Relaxed surfaces of TlSSe (C2)

Miller indices refer to the conventional cell with roughly a = 9.5 Å, b = 7.7 Å, c = 5.2 Å, beta = 122.5°. A slab's termination, or an adsorbate's site, needn't be the most stable one. Unless it was free, the lattice is the bulk crystal's, which may come from another functional.

A (310) slab (10 S, 10 Se and 10 Tl atoms), relaxed in r2SCAN+rVV10 with the first 12 atoms held:
30
Lattice="5.233 0 0 2.7333 11.8689 0 0 0 28.199" pbc="T T F"
S 4.116 11.017 12.374
Tl 1.453 5.275 13.238
S 4.084 7.371 13.208
Se 1.571 1.19 13.271
Tl 6.747 9.412 13.722
Se 3.895 1.38 13.781
S 4.116 4.067 14.961
S 4.084 0.421 15.795
Tl 4.186 10.194 15.825
Se 4.305 6.109 15.858
Tl 1.514 2.462 16.309
Se 6.629 6.299 16.368
Se 4.111 2.475 7.475
S 3.994 0.271 7.629
Se 1.152 2.906 7.932
Tl 4.098 11.177 8.782
S 1.339 2.221 10.036
S 1.443 5.895 10.292
Tl 3.989 0.61 10.608
Tl 4.041 4.358 10.568
Se 6.866 8.066 10.597
Se 3.941 8.281 11.18
S 6.965 9.25 17.888
Tl 4.141 3.667 18.019
S 1.567 5.335 18.365
Tl 4.327 7.677 18.711
Se 7.131 11.289 18.768
Se 4.187 11.445 19.324
Tl 6.961 8.463 20.827
S 4.349 9.928 20.924

A (110) slab (6 S, 6 Se and 6 Tl atoms), relaxed in r2SCAN+rVV10 with the first 6 atoms held:
18
Lattice="5.233 0 0 2.7333 5.5581 0 0 0 29.0422" pbc="T T F"
Se 1.571 2.769 12.724
S 1.383 0.543 12.881
Se 3.895 3.174 13.087
Tl 6.747 5.308 14.821
S 4.084 3.263 15.316
Tl 1.453 1.422 16.318
Se 4.177 0.324 6.963
Se 1.207 0.96 7.3
S 6.752 4.091 8.193
S 1.353 1.018 9.477
Tl 4.122 3.477 9.496
Tl 4.001 0.134 10.87
Se 4.361 3.308 18.413
S 4.258 1.05 18.509
Se 6.931 3.685 18.904
Tl 1.647 0.337 20.148
S 6.971 3.85 21.107
Tl 4.298 2.18 21.392

A (110) slab (6 S, 6 Se and 6 Tl atoms), relaxed in r2SCAN+rVV10 with the first 6 atoms held:
18
Lattice="5.233 0 0 2.7333 5.5581 0 0 0 29.0422" pbc="T T F"
Se 1.571 2.769 12.724
S 1.383 0.543 12.881
Se 3.895 3.174 13.087
Tl 6.747 5.308 14.821
S 4.084 3.263 15.316
Tl 1.453 1.422 16.318
Se 4.165 0.408 7.021
Se 1.201 1.01 7.34
S 6.754 4.118 8.163
S 1.364 1.03 9.516
Tl 4.127 3.484 9.504
Tl 4.006 0.121 10.894
Se 4.384 3.457 18.37
S 4.334 1.197 18.539
Se 7.002 3.735 18.714
Tl 1.75 0.369 20.178
S 7.01 3.746 20.928
Tl 4.379 2.181 21.39
